Relaxed structures from a DFT study of AlCl3 adsorbed on β-Si3N4(10-10) with 4.5 NH2 and 4.5 NH per nm²

They can include metastable forms and reference structures, such as a clean host or a free molecule. Learned potentials proposed many of the starting structures, and made any amorphous part.

A slab (H30N54Si36), relaxed in r2SCAN+rVV10 with the first 48 atoms held:
120
Lattice="11.5584 0 0 -1.5723 11.451 0 0 0 26" pbc="T T F"
H 10.957 0.417 5
H 8.768 2.325 5
H 6.58 4.234 5
H 4.391 6.143 5
H 2.203 8.051 5
H 0.014 9.96 5
H 4.838 0.961 6.159
H 2.649 2.869 6.159
H 0.461 4.778 6.159
H 9.831 6.686 6.159
H 7.642 8.595 6.159
H 5.454 10.504 6.159
Si 10.872 0.317 6.477
Si 8.683 2.225 6.477
Si 6.495 4.134 6.477
Si 4.306 6.042 6.477
Si 2.118 7.951 6.477
Si -0.071 9.859 6.477
N 5.232 0.477 6.955
N 9.247 0.663 6.975
N 3.044 2.386 6.955
N 7.058 2.571 6.975
N 0.855 4.294 6.955
N 4.87 4.48 6.975
N 10.225 6.203 6.955
N 2.681 6.388 6.975
N 8.037 8.111 6.955
N 0.493 8.297 6.975
N 5.848 10.02 6.955
N 9.863 10.205 6.975
N 0.355 1.511 7.179
N 9.725 3.42 7.179
N 7.536 5.328 7.179
N 5.348 7.237 7.179
N 3.159 9.145 7.179
N 0.971 11.054 7.179
Si 1.998 1.187 7.629
Si -0.191 3.095 7.629
Si 9.18 5.003 7.629
Si 6.991 6.912 7.629
Si 4.803 8.82 7.629
Si 2.614 10.729 7.629
Si 6.138 1.516 7.997
Si 3.95 3.425 7.997
Si 1.761 5.333 7.997
Si -0.427 7.242 7.997
Si 8.943 9.15 7.997
Si 6.754 11.059 7.997
N 7.25 0.6 8.945
N 5.062 2.508 8.944
N 2.873 4.417 8.944
N 0.685 6.325 8.944
N 10.055 8.234 8.945
N 7.866 10.142 8.944
N 2.127 1.268 9.358
N -0.062 3.177 9.358
N 9.308 5.085 9.358
N 7.12 6.994 9.358
N 4.931 8.902 9.358
N 2.743 10.811 9.358
Si 3.241 0.344 10.31
Si 1.053 2.253 10.309
Si 10.423 4.161 10.309
Si 8.234 6.069 10.309
Si 6.046 7.978 10.309
Si 3.857 9.886 10.309
Si 7.37 0.725 10.671
Si 5.181 2.633 10.671
Si 2.993 4.542 10.671
Si 0.804 6.45 10.671
Si 10.174 8.359 10.671
Si 7.986 10.267 10.67
N 9.003 0.391 11.145
N 6.814 2.299 11.145
N 4.626 4.208 11.145
N 2.438 6.117 11.145
N 0.249 8.025 11.145
N 9.619 9.933 11.145
N 4.144 1.418 11.308
N 1.955 3.326 11.308
N -0.233 5.235 11.308
N 9.137 7.143 11.308
N 6.948 9.052 11.308
N 4.76 10.96 11.308
N 0.159 1.21 11.368
N 9.529 3.119 11.368
N 7.34 5.027 11.368
N 5.152 6.936 11.369
N 2.963 8.844 11.369
N 0.775 10.753 11.369
Si 10.088 1.544 11.844
Si 7.899 3.453 11.844
Si 5.711 5.361 11.844
Si 3.522 7.269 11.844
Si 1.334 9.178 11.845
Si -0.855 11.087 11.844
H 4.531 0.957 12.122
H 2.342 2.866 12.122
H 0.153 4.774 12.123
H 9.523 6.683 12.123
H 7.334 8.591 12.123
H 5.147 10.499 12.122
N 10.036 1.287 13.554
N 7.848 3.195 13.554
N 5.66 5.102 13.554
N 3.472 7.011 13.554
N 1.283 8.919 13.554
N -0.906 10.829 13.554
H 9.127 1.531 13.937
H 6.939 3.44 13.937
H 4.751 5.347 13.938
H 2.563 7.253 13.938
H 0.374 9.161 13.939
H 9.743 11.071 13.938
H 10.742 1.801 14.069
H 8.554 3.708 14.069
H 6.367 5.614 14.069
H 4.178 7.523 14.069
H 1.989 9.431 14.07
H -0.201 11.343 14.069

A slab (AlCl3H30N54Si36), relaxed in r2SCAN+rVV10 with the first 48 atoms held:
124
Lattice="11.5584 0 0 -1.5723 11.451 0 0 0 30" pbc="T T F"
H 10.957 0.417 5
H 8.768 2.325 5
H 6.58 4.234 5
H 4.391 6.143 5
H 2.203 8.051 5
H 0.014 9.96 5
H 4.838 0.961 6.159
H 2.649 2.869 6.159
H 0.461 4.778 6.159
H 9.831 6.686 6.159
H 7.642 8.595 6.159
H 5.454 10.504 6.159
Si 10.872 0.317 6.477
Si 8.683 2.225 6.477
Si 6.495 4.134 6.477
Si 4.306 6.042 6.477
Si 2.118 7.951 6.477
Si -0.071 9.859 6.477
N 5.232 0.477 6.955
N 9.247 0.663 6.975
N 3.044 2.386 6.955
N 7.058 2.571 6.975
N 0.855 4.294 6.955
N 4.87 4.48 6.975
N 10.225 6.203 6.955
N 2.681 6.388 6.975
N 8.037 8.111 6.955
N 0.493 8.297 6.975
N 5.848 10.02 6.955
N 9.863 10.205 6.975
N 0.355 1.511 7.179
N 9.725 3.42 7.179
N 7.536 5.328 7.179
N 5.348 7.237 7.179
N 3.159 9.145 7.179
N 0.971 11.054 7.179
Si 1.998 1.187 7.629
Si -0.191 3.095 7.629
Si 9.18 5.003 7.629
Si 6.991 6.912 7.629
Si 4.803 8.82 7.629
Si 2.614 10.729 7.629
Si 6.138 1.516 7.997
Si 3.95 3.425 7.997
Si 1.761 5.333 7.997
Si -0.427 7.242 7.997
Si 8.943 9.15 7.997
Si 6.754 11.059 7.997
N 7.253 0.601 8.947
N 5.065 2.511 8.947
N 2.875 4.42 8.945
N 0.686 6.321 8.941
N 10.059 8.231 8.943
N 7.872 10.139 8.942
N 2.129 1.281 9.36
N -0.063 3.196 9.358
N 9.3 5.097 9.36
N 7.096 6.99 9.356
N 4.908 8.897 9.358
N 2.741 10.818 9.359
Si 3.265 0.374 10.308
Si 1.082 2.304 10.301
Si 10.435 4.198 10.313
Si 8.236 6.094 10.317
Si 6.044 7.991 10.314
Si 3.866 9.905 10.32
Si 7.379 0.74 10.672
Si 5.203 2.664 10.673
Si 3.02 4.577 10.669
Si 0.829 6.472 10.66
Si 10.185 8.364 10.667
Si 7.993 10.269 10.662
N 9.034 0.413 11.118
N 6.842 2.327 11.145
N 4.655 4.246 11.136
N 2.466 6.158 11.132
N 0.274 8.051 11.114
N 9.649 9.961 11.135
N 4.159 1.451 11.304
N 1.988 3.359 11.298
N -0.2 5.26 11.277
N 9.148 7.169 11.278
N 6.959 9.07 11.273
N 4.769 10.987 11.297
N 0.177 1.264 11.372
N 9.553 3.162 11.407
N 7.355 5.065 11.402
N 5.162 6.979 11.412
N 2.97 8.894 11.418
N 0.793 10.79 11.386
Si 10.094 1.575 11.794
Si 1.326 9.199 11.845
Si -0.844 11.14 11.776
Si 7.905 3.488 11.865
Si 5.722 5.396 11.88
Si 3.529 7.307 11.872
H 4.472 1.04 12.173
H 2.299 2.95 12.168
H 4.99 10.679 12.238
H -0.134 5.038 12.259
H 8.96 7.202 12.273
H 6.893 8.984 12.281
N 1.076 8.987 13.535
N 10.019 1.273 13.557
N 7.886 3.181 13.566
N 5.674 5.098 13.573
N 3.459 7.018 13.571
N -1.006 11.076 13.559
H 9.088 1.605 13.854
H 0.397 8.332 13.894
H -0.419 10.296 13.88
H 0.99 0.458 13.965
H 6.955 3.249 13.965
H 4.772 5.321 13.979
H 2.542 7.089 13.987
H 10.673 1.881 14.051
H 8.486 3.791 14.111
H 6.388 5.578 14.109
H 4.116 7.547 14.133
H 1.724 9.302 14.24
Cl 6.527 10.564 14.299
Cl 9.133 8.639 14.397
Al 8.738 10.871 14.436
Cl 10.825 0.157 16.389

A slab (AlCl3H30N54Si36), relaxed in r2SCAN+rVV10 with the first 48 atoms held:
124
Lattice="11.5584 0 0 -1.5723 11.451 0 0 0 30" pbc="T T F"
H 10.957 0.417 5
H 8.768 2.325 5
H 6.58 4.234 5
H 4.391 6.143 5
H 2.203 8.051 5
H 0.014 9.96 5
H 4.838 0.961 6.159
H 2.649 2.869 6.159
H 0.461 4.778 6.159
H 9.831 6.686 6.159
H 7.642 8.595 6.159
H 5.454 10.504 6.159
Si 10.872 0.317 6.477
Si 8.683 2.225 6.477
Si 6.495 4.134 6.477
Si 4.306 6.042 6.477
Si 2.118 7.951 6.477
Si -0.071 9.859 6.477
N 5.232 0.477 6.955
N 9.247 0.663 6.975
N 3.044 2.386 6.955
N 7.058 2.571 6.975
N 0.855 4.294 6.955
N 4.87 4.48 6.975
N 10.225 6.203 6.955
N 2.681 6.388 6.975
N 8.037 8.111 6.955
N 0.493 8.297 6.975
N 5.848 10.02 6.955
N 9.863 10.205 6.975
N 0.355 1.511 7.179
N 9.725 3.42 7.179
N 7.536 5.328 7.179
N 5.348 7.237 7.179
N 3.159 9.145 7.179
N 0.971 11.054 7.179
Si 1.998 1.187 7.629
Si -0.191 3.095 7.629
Si 9.18 5.003 7.629
Si 6.991 6.912 7.629
Si 4.803 8.82 7.629
Si 2.614 10.729 7.629
Si 6.138 1.516 7.997
Si 3.95 3.425 7.997
Si 1.761 5.333 7.997
Si -0.427 7.242 7.997
Si 8.943 9.15 7.997
Si 6.754 11.059 7.997
N 7.253 0.599 8.943
N 5.062 2.504 8.939
N 2.878 4.425 8.948
N 10.056 8.228 8.945
N 7.868 10.141 8.945
N 0.696 6.328 8.951
N 2.122 1.278 9.36
N -0.071 3.186 9.361
N 9.298 5.096 9.361
N 7.107 6.994 9.355
N 4.918 8.904 9.356
N 2.73 10.818 9.354
Si 3.244 0.364 10.313
Si 1.056 2.273 10.315
Si 10.426 4.185 10.317
Si 8.24 6.094 10.317
Si 6.07 8.013 10.304
Si 3.872 9.924 10.299
Si 7.397 0.742 10.665
Si 5.196 2.636 10.657
Si 3.01 4.556 10.671
Si 0.824 6.471 10.677
Si 10.186 8.382 10.669
Si 8.006 10.294 10.672
N 9.034 0.43 11.138
N 6.833 2.319 11.132
N 4.653 4.219 11.113
N 0.274 8.052 11.126
N 9.647 9.966 11.131
N 2.476 6.146 11.183
N 4.151 1.44 11.305
N 1.974 3.348 11.294
N -0.203 5.253 11.282
N 9.15 7.172 11.281
N 6.961 9.09 11.277
N 4.771 10.998 11.275
N 0.176 1.247 11.398
N 9.533 3.168 11.407
N 7.348 5.072 11.415
N 5.177 6.973 11.387
N 2.975 8.899 11.383
N 0.791 10.789 11.4
Si 5.699 5.384 11.836
Si 3.554 7.344 11.802
Si 1.331 9.208 11.847
Si 10.101 1.583 11.872
Si 7.89 3.48 11.854
Si -0.847 11.114 11.868
H 4.48 1.002 12.156
H 2.247 2.954 12.183
H -0.09 4.984 12.249
H 9.071 7.067 12.282
H 6.981 8.893 12.27
H 4.848 10.754 12.255
N 7.746 3.163 13.542
N 5.362 5.174 13.527
N 1.261 8.881 13.549
N 10.061 1.31 13.573
N 3.532 7.303 13.61
N -0.912 10.807 13.561
H 5.163 4.225 13.804
H 6.89 2.759 13.888
H 3.802 6.341 13.867
H 2.55 7.507 13.876
H 0.306 8.928 13.89
H 9.174 1.567 13.99
H 9.737 11.004 13.966
H 10.803 1.764 14.091
H 1.805 9.533 14.109
H -0.2 11.254 14.124
H 8.139 3.797 14.222
H 6 5.596 14.191
Cl 6.693 8.055 14.517
Cl 4.133 10.449 14.563
Al 4.59 8.364 14.827
Cl 3.972 7.645 16.719

A slab (AlCl3H30N54Si36), relaxed in r2SCAN+rVV10 with the first 48 atoms held:
124
Lattice="11.5584 0 0 -1.5723 11.451 0 0 0 30" pbc="T T F"
H 10.957 0.417 5
H 8.768 2.325 5
H 6.58 4.234 5
H 4.391 6.143 5
H 2.203 8.051 5
H 0.014 9.96 5
H 4.838 0.961 6.159
H 2.649 2.869 6.159
H 0.461 4.778 6.159
H 9.831 6.686 6.159
H 7.642 8.595 6.159
H 5.454 10.504 6.159
Si 10.872 0.317 6.477
Si 8.683 2.225 6.477
Si 6.495 4.134 6.477
Si 4.306 6.042 6.477
Si 2.118 7.951 6.477
Si -0.071 9.859 6.477
N 5.232 0.477 6.955
N 9.247 0.663 6.975
N 3.044 2.386 6.955
N 7.058 2.571 6.975
N 0.855 4.294 6.955
N 4.87 4.48 6.975
N 10.225 6.203 6.955
N 2.681 6.388 6.975
N 8.037 8.111 6.955
N 0.493 8.297 6.975
N 5.848 10.02 6.955
N 9.863 10.205 6.975
N 0.355 1.511 7.179
N 9.725 3.42 7.179
N 7.536 5.328 7.179
N 5.348 7.237 7.179
N 3.159 9.145 7.179
N 0.971 11.054 7.179
Si 1.998 1.187 7.629
Si -0.191 3.095 7.629
Si 9.18 5.003 7.629
Si 6.991 6.912 7.629
Si 4.803 8.82 7.629
Si 2.614 10.729 7.629
Si 6.138 1.516 7.997
Si 3.95 3.425 7.997
Si 1.761 5.333 7.997
Si -0.427 7.242 7.997
Si 8.943 9.15 7.997
Si 6.754 11.059 7.997
N 5.065 2.507 8.941
N 10.054 8.225 8.94
N 7.26 0.606 8.952
N 2.88 4.418 8.95
N 0.694 6.321 8.95
N 7.868 10.145 8.95
N 9.288 5.094 9.348
N 7.103 7.007 9.35
N 2.118 1.284 9.361
N -0.079 3.188 9.357
N 4.915 8.913 9.358
N 2.726 10.821 9.361
Si 3.231 0.36 10.321
Si 1.052 2.278 10.314
Si 10.43 4.198 10.304
Si 8.249 6.114 10.29
Si 6.053 8.014 10.305
Si 3.852 9.911 10.314
Si 7.393 0.726 10.68
Si 5.186 2.632 10.659
Si 3 4.564 10.676
Si 0.817 6.459 10.682
Si 10.188 8.365 10.662
Si 8.001 10.274 10.68
N 6.828 2.312 11.143
N 4.65 4.219 11.129
N 0.265 8.041 11.131
N 9.644 9.943 11.126
N 9.032 0.406 11.184
N 2.463 6.142 11.178
N 4.163 1.425 11.289
N 1.974 3.348 11.277
N -0.22 5.25 11.287
N 9.147 7.166 11.276
N 6.949 9.077 11.296
N 4.772 10.978 11.304
N 0.16 1.254 11.396
N 9.514 3.168 11.37
N 7.338 5.076 11.355
N 5.152 6.974 11.371
N 2.955 8.893 11.395
N 0.769 10.794 11.417
Si 7.888 3.505 11.784
Si 5.703 5.409 11.778
Si 10.082 1.607 11.87
Si 3.525 7.323 11.871
Si 1.313 9.201 11.86
Si -0.885 11.118 11.858
H 4.388 1.067 12.206
H 7.132 8.726 12.233
H 5.086 10.553 12.166
H 1.809 3.314 12.272
H -0.508 5.301 12.259
H 9.13 6.998 12.277
N 1.191 8.857 13.54
N -1.199 10.922 13.537
N 9.886 1.649 13.59
N 7.683 3.456 13.568
N 5.676 5.182 13.561
N 3.601 7.123 13.588
H 6.877 2.886 13.813
H 5.236 4.293 13.79
H 8.475 2.906 13.934
H 5.005 5.876 13.926
H 0.308 8.517 13.89
H 10.044 10.02 13.86
H 10.118 0.773 14.043
H 10.449 2.375 14.026
H 2.706 7.24 14.048
H 4.263 7.759 14.027
H 1.626 9.462 14.221
H -0.62 11.367 14.234
Cl 9.745 5.427 14.287
Cl 7.281 7.525 14.313
Al 7.492 5.275 14.447
Cl 6.977 4.659 16.433

A slab (H30N54Si36), relaxed in r2SCAN+rVV10 with the first 48 atoms held:
120
Lattice="11.5584 0 0 -1.5723 11.451 0 0 0 26" pbc="T T F"
H 10.957 0.417 5
H 8.768 2.325 5
H 6.58 4.234 5
H 4.391 6.143 5
H 2.203 8.051 5
H 0.014 9.96 5
H 4.838 0.961 6.159
H 2.649 2.869 6.159
H 0.461 4.778 6.159
H 9.831 6.686 6.159
H 7.642 8.595 6.159
H 5.454 10.504 6.159
Si 10.872 0.317 6.477
Si 8.683 2.225 6.477
Si 6.495 4.134 6.477
Si 4.306 6.042 6.477
Si 2.118 7.951 6.477
Si -0.071 9.859 6.477
N 5.232 0.477 6.955
N 9.247 0.663 6.975
N 3.044 2.386 6.955
N 7.058 2.571 6.975
N 0.855 4.294 6.955
N 4.87 4.48 6.975
N 10.225 6.203 6.955
N 2.681 6.388 6.975
N 8.037 8.111 6.955
N 0.493 8.297 6.975
N 5.848 10.02 6.955
N 9.863 10.205 6.975
N 0.355 1.511 7.179
N 9.725 3.42 7.179
N 7.536 5.328 7.179
N 5.348 7.237 7.179
N 3.159 9.145 7.179
N 0.971 11.054 7.179
Si 1.998 1.187 7.629
Si -0.191 3.095 7.629
Si 9.18 5.003 7.629
Si 6.991 6.912 7.629
Si 4.803 8.82 7.629
Si 2.614 10.729 7.629
Si 6.138 1.516 7.997
Si 3.95 3.425 7.997
Si 1.761 5.333 7.997
Si -0.427 7.242 7.997
Si 8.943 9.15 7.997
Si 6.754 11.059 7.997
N 7.254 0.598 8.947
N 5.065 2.508 8.947
N 2.875 4.419 8.948
N 0.686 6.327 8.946
N 10.054 8.231 8.94
N 7.865 10.139 8.943
N 2.123 1.274 9.358
N -0.065 3.181 9.358
N 9.301 5.091 9.357
N 7.11 6.995 9.358
N 4.921 8.904 9.357
N 2.735 10.817 9.358
Si 3.238 0.354 10.31
Si 1.05 2.26 10.309
Si 10.413 4.165 10.305
Si 8.217 6.066 10.31
Si 6.03 7.973 10.309
Si 3.849 9.891 10.307
Si 7.377 0.716 10.675
Si 5.188 2.637 10.678
Si 3.005 4.544 10.678
Si 0.804 6.441 10.673
Si 10.165 8.339 10.661
Si 7.979 10.253 10.668
N 9.613 9.911 11.133
N 9.015 0.374 11.159
N 6.824 2.284 11.153
N 4.638 4.211 11.152
N 2.433 6.117 11.158
N 0.237 8.016 11.15
N 4.143 1.421 11.31
N 9.506 3.125 11.348
N 1.953 3.332 11.308
N -0.24 5.231 11.312
N 9.131 7.133 11.308
N 6.94 9.043 11.304
N 4.759 10.956 11.308
N 0.147 1.213 11.362
N 7.321 5.031 11.366
N 5.127 6.944 11.362
N 2.938 8.859 11.361
N 0.755 10.767 11.372
Si 10.066 1.572 11.843
Si 7.873 3.473 11.844
Si 1.31 9.187 11.826
Si -0.89 11.089 11.814
Si 5.701 5.393 11.889
Si 3.509 7.287 11.852
H 4.52 0.967 12.132
H 2.326 2.878 12.133
H 0.174 4.749 12.102
H 9.533 6.649 12.102
H 7.29 8.59 12.139
H 5.13 10.499 12.131
N 1.24 8.918 13.538
N -1.147 10.885 13.517
N 9.891 1.512 13.565
N 7.694 3.371 13.558
N 5.688 5.353 13.6
N 3.48 7.089 13.564
H 10.033 10.005 13.829
H 10.381 0.71 13.949
H 8.051 2.498 13.932
H 0.315 8.844 13.931
H 10.252 2.342 14.023
H 6.077 4.495 13.975
H 4.779 5.554 13.998
H 2.604 7.398 13.968
H 4.249 7.54 14.045
H 8.126 4.135 14.065
H 1.786 9.55 14.11
H -0.488 11.252 14.186
